Relaxed structures: Pnma SrCO3(101) on R-3c Ga2O3(01-12)

1 cell of SrCO3(101) on 2 of Ga2O3(01-12), with [010] along [2-1-10]; the film is strained by +3.5% and −2.4% in the plane and +0.7% along its normal. The learned potential PET-MAD placed the film on the substrate, for up to three pairs of terminations. DFT then relaxed up to 6 Å on each side of the interface, with the rest of the substrate held and the rest of the film rigid, and the same atoms of each slab alone.

The interface (16 C, 40 Ga, 108 O and 16 Sr atoms), relaxed in r2SCAN+rVV10:
180
Lattice="4.9855 0 0 0 10.6395 0 0 0 50.4" pbc="T T F"
O 1.763 0.865 6.846
O 0.734 3.525 6.846
O 1.763 6.185 6.846
O 0.734 8.844 6.846
Ga 2.32 2.64 7.271
Ga 0.178 5.299 7.27
Ga 2.32 7.96 7.271
Ga 0.178 10.618 7.27
O 4.029 1.434 7.835
O 3.454 4.095 7.834
O 4.029 6.754 7.835
O 3.454 9.415 7.834
Ga 2.539 0.275 8.647
Ga 4.943 2.933 8.646
Ga 2.539 5.594 8.647
Ga 4.943 8.253 8.646
O 1.713 2.186 9.078
O 0.785 4.846 9.077
O 1.713 7.506 9.078
O 0.785 10.166 9.077
O 3.261 0.429 10.431
O 4.22 3.087 10.431
O 3.261 5.749 10.431
O 4.22 8.406 10.431
Ga 2.491 2.326 10.803
Ga 0.003 4.985 10.801
Ga 2.491 7.646 10.803
Ga 0.003 10.305 10.801
O 0.98 1.133 11.56
O 1.513 3.793 11.56
O 0.98 6.453 11.56
O 1.513 9.113 11.56
Ga 0 2.605 12.324
Ga 2.493 5.265 12.324
Ga 0 7.925 12.324
Ga 2.493 10.585 12.324
O 3.249 1.842 12.661
O 4.229 4.502 12.661
O 3.249 7.162 12.661
O 4.229 9.821 12.661
O 1.736 0.101 14.089
O 0.756 2.76 14.089
O 1.736 5.42 14.089
O 0.756 8.08 14.089
Ga 2.493 1.997 14.426
Ga 0 4.657 14.426
Ga 2.493 7.317 14.426
Ga 0 9.977 14.426
O 4.005 0.809 15.191
O 3.473 3.469 15.191
O 4.005 6.129 15.191
O 3.473 8.789 15.191
Ga 0 2.281 15.955
Ga 2.493 4.941 15.955
Ga 0 7.601 15.955
Ga 2.493 10.261 15.955
O 1.736 1.518 16.292
O 0.756 4.178 16.292
O 1.736 6.838 16.292
O 0.756 9.498 16.292
O 4.229 2.437 17.72
O 3.249 5.097 17.72
O 4.229 7.756 17.72
O 3.249 10.416 17.72
Ga 2.493 1.674 18.057
Ga 0 4.333 18.057
Ga 2.493 6.993 18.057
Ga 0 9.653 18.057
O 0.974 0.481 18.795
O 1.516 3.147 18.804
O 0.988 5.804 18.804
O 1.514 8.46 18.802
Ga 4.965 1.939 19.548
Ga 2.498 4.61 19.567
Ga 0.01 7.279 19.562
Ga 2.495 9.917 19.583
O 3.239 1.18 19.93
O 4.231 3.865 19.93
O 3.272 6.514 19.925
O 4.232 9.162 19.964
O 0.73 2.084 21.267
O 1.75 4.79 21.32
O 0.796 7.372 21.291
O 1.723 10.05 21.307
Ga 2.436 1.294 21.69
Ga 0.018 4.005 21.693
Ga 2.542 6.678 21.681
Ga 4.975 9.35 21.753
O 3.449 2.797 22.453
O 4.01 5.477 22.526
O 3.938 0.13 22.555
O 3.464 8.098 22.551
Ga 4.96 1.665 23.073
Ga 0.138 6.984 23.068
Ga 2.441 4.327 23.152
Ga 2.401 9.609 23.305
O 1.617 0.79 23.449
O 0.818 3.425 23.456
O 0.743 8.738 23.503
O 1.685 6.081 23.671
O 4.291 2.1 25.131
O 3.295 4.117 25.069
O 2.963 9.466 25.216
C 4.306 3.381 25.426
Sr 1.841 1.948 25.494
C 2.038 9.455 26.129
O 0.218 3.82 26.201
Sr 2.023 6.128 26.164
O 1.143 10.356 26.206
O 4.532 6.717 26.903
O 2.079 8.528 27.033
C 4.55 5.792 27.805
Sr 4.615 9.177 27.818
O 2.195 2.195 27.974
O 3.457 5.201 28.144
O 0.674 5.432 28.334
C 2.187 1.075 28.632
Sr 4.696 2.885 28.687
O 3.302 0.474 28.849
O 1.087 0.62 29.104
O 3.534 8.014 29.897
O 0.775 8.081 29.923
Sr 2.168 5.792 30.27
C 4.661 7.551 30.317
O 1.07 3.294 30.753
O 3.306 3.297 30.757
O 4.677 6.516 31.08
Sr 2.186 9.908 31.068
C 2.188 2.804 31.162
O 4.677 10.292 31.795
O 2.188 1.859 32.037
O 2.184 5.627 32.747
C 4.678 9.345 32.669
Sr 4.68 2.248 32.765
O 0.811 8.854 33.076
O 3.559 8.85 33.074
C 2.186 4.624 33.55
Sr 4.679 6.38 33.56
O 1.065 4.147 33.969
O 3.308 4.151 33.971
O 0.818 0.884 34.739
O 3.559 0.886 34.734
Sr 2.186 9.295 35.143
C 4.68 0.407 35.154
O 1.07 6.816 35.625
O 3.306 6.82 35.629
Sr 2.186 2.791 35.94
C 2.188 6.326 36.034
O 4.677 10.039 35.953
O 4.677 3.175 36.667
O 2.188 5.381 36.91
C 4.678 2.228 37.542
Sr 4.68 5.77 37.638
O 2.184 9.149 37.619
O 0.811 1.737 37.949
O 3.559 1.733 37.946
C 2.186 8.147 38.422
Sr 4.679 9.902 38.433
O 1.073 7.66 38.843
O 3.301 7.664 38.842
O 0.809 4.496 39.662
O 3.57 4.494 39.66
Sr 2.188 2.241 40.006
C 4.682 3.962 40.005
O 1.08 10.431 40.506
O 3.297 10.437 40.51
O 4.682 2.833 40.641
C 2.189 9.9 40.879
Sr 2.186 6.333 40.966
O 2.19 8.879 41.663
O 4.684 6.922 41.996
Sr 4.682 9.421 42.408
C 4.682 5.716 42.513
O 2.189 2.265 42.603
O 0.804 5.12 42.729
O 3.574 5.122 42.726
Sr 4.683 2.804 43.074
C 2.19 1.106 43.22
O 1.065 0.581 43.512
O 3.313 0.582 43.514

The strained slab of Pnma SrCO3(101) alone (16 C, 48 O and 16 Sr atoms), relaxed in r2SCAN+rVV10:
80
Lattice="4.9855 0 0 0 10.6395 0 0 0 32" pbc="T T F"
O 0.844 4.467 6.849
O 3.579 4.467 6.849
C 4.705 3.943 7.141
Sr 2.212 2.234 7.263
O 1.103 10.556 7.615
O 3.321 10.562 7.624
O 4.705 2.78 7.755
C 2.213 9.966 7.849
Sr 2.212 6.269 7.946
O 2.214 8.772 8.392
O 4.705 6.814 8.701
Sr 4.705 9.354 9.386
C 4.705 5.791 9.483
O 2.212 2.213 9.698
O 0.83 5.256 9.851
O 3.594 5.258 9.851
C 2.212 1.086 10.34
Sr 4.705 2.807 10.339
O 1.099 0.551 10.683
O 3.326 0.554 10.688
O 0.834 8.03 11.523
O 3.588 8.031 11.521
Sr 2.211 5.78 11.931
C 4.703 7.545 11.933
O 1.094 3.295 12.397
O 3.33 3.298 12.401
O 4.702 6.518 12.725
Sr 2.21 9.909 12.713
C 2.212 2.805 12.806
O 4.702 10.294 13.439
O 2.212 1.86 13.682
C 4.702 9.346 14.314
Sr 4.704 2.249 14.41
O 2.208 5.628 14.391
O 0.836 8.856 14.721
O 3.583 8.852 14.719
C 2.21 4.625 15.195
Sr 4.704 6.381 15.205
O 1.089 4.148 15.614
O 3.333 4.152 15.616
O 0.842 0.886 16.383
O 3.584 0.887 16.379
C 4.704 0.408 16.798
Sr 2.21 9.296 16.787
O 1.094 6.817 17.269
O 3.33 6.821 17.274
Sr 2.21 2.792 17.585
O 4.702 10.04 17.597
C 2.212 6.327 17.678
O 4.702 3.177 18.311
O 2.212 5.382 18.554
C 4.702 2.229 19.186
Sr 4.704 5.771 19.282
O 2.208 9.151 19.263
O 0.836 1.738 19.593
O 3.583 1.735 19.591
C 2.21 8.148 20.067
Sr 4.704 9.903 20.077
O 1.097 7.661 20.487
O 3.325 7.665 20.486
O 0.833 4.497 21.307
O 3.595 4.495 21.305
C 4.707 3.963 21.649
Sr 2.212 2.243 21.65
O 1.105 10.432 22.151
O 3.321 10.438 22.154
O 4.707 2.834 22.285
C 2.214 9.902 22.524
Sr 2.211 6.335 22.61
O 2.215 8.88 23.307
O 4.709 6.923 23.64
Sr 4.706 9.423 24.052
O 2.214 2.266 24.247
C 4.707 5.718 24.158
O 0.828 5.121 24.373
O 3.598 5.123 24.371
Sr 4.707 2.805 24.719
C 2.214 1.107 24.865
O 1.09 0.582 25.157
O 3.338 0.583 25.158
